Mg3Zn2Se5 (I-4m2)

This crystal was built from Mg3Hg2Se5 (I-4m2; itself a constructed crystal) by replacing Hg by Zn.

HSE06: hybrid DFT (our DFT code), gave the structure
r2SCAN: meta-GGA DFT (our DFT code), relaxed for itself
PET-MAD-S 1.6: machine-learned potential, relaxed for itself
HLE17: meta-GGA DFT (VASP), at the HSE06 geometry

Computing times, on virtual CPUs of a shared AMD EPYC server
Method | k-points | One run
HSE06 (our DFT code) | 4×4×4 | 2 min on 2 CPUs
r2SCAN (our DFT code) | 6×6×6 | 76 s on 1 CPU
HLE17 (VASP) | 6×6×6 | not given
SCAN (VASP) | 6×6×6 | not given
M05 (VASP) | 4×4×4 | not given
PET-MAD-S 1.6 | n/a | under 1 s on 1 CPU
One run is the wall time to compute the 10-atom cell from scratch, at fixed geometry with those k-points, plus any analysis of its bands, orbitals and charges, which differs between methods. Semilocal runs correct the energies, forces and stresses of HSE06 (our DFT code) for a coarse k-mesh, and a single run's time leaves them out.

HLE17 is the meta-GGA TPSS with its exchange raised by a quarter and its correlation halved, for band gaps. The HSE06 k-mesh is coarse, which can put its gap about 0.05 eV off.

Tetragonal, I-4m2 (No. 119), with a = 4.128 Å, c = 29.401 Å
Mg 2a (0, 0, 0), 4e (0, 0, 0.3962)
Se 2c (0, 1/2, 1/4), 4f (0, 1/2, 0.0519), 4f (1/2, 0, 0.1557)
Zn 4e (0, 0, 0.2029)

Mg has 4 Se at 2.57 Å; Zn has 4 Se at 2.49 Å.

At 0 K, HSE06 finds no imaginary vibration at the zone centre.

Property | Method and value
Band gap (eV) | HSE06 gives 2.95, r2SCAN gives 2.55, HLE17 gives 2.88
Formation energy (eV/atom) | HSE06 gives −1.189, r2SCAN gives −1.209, PET-MAD-S 1.6 gives −1.224
Volume per atom (Å³) | HSE06 gives 25.05, r2SCAN gives 24.81, PET-MAD-S 1.6 gives 24.85
Bulk modulus (GPa) | PET-MAD-S 1.6 gives 52
Harmonic-mean electron mass (m_e) | r2SCAN gives 0.183, HLE17 gives 0.231
Harmonic-mean hole mass (m_e) | r2SCAN gives 0.55, HLE17 gives 0.66
Shear modulus (GPa) | PET-MAD-S 1.6 gives 21
Debye temperature from elasticity (K) | PET-MAD-S 1.6 gives 264
Highest TO phonon at Γ (cm⁻¹) | HSE06 gives 343, r2SCAN gives 345, PET-MAD-S 1.6 gives 344

In HSE06 the gap is direct. M05 typically makes a semiconductor's gap 0.8 eV too wide. The hybrid M05 in the program VASP disagrees on the band gap, giving 4.15 eV.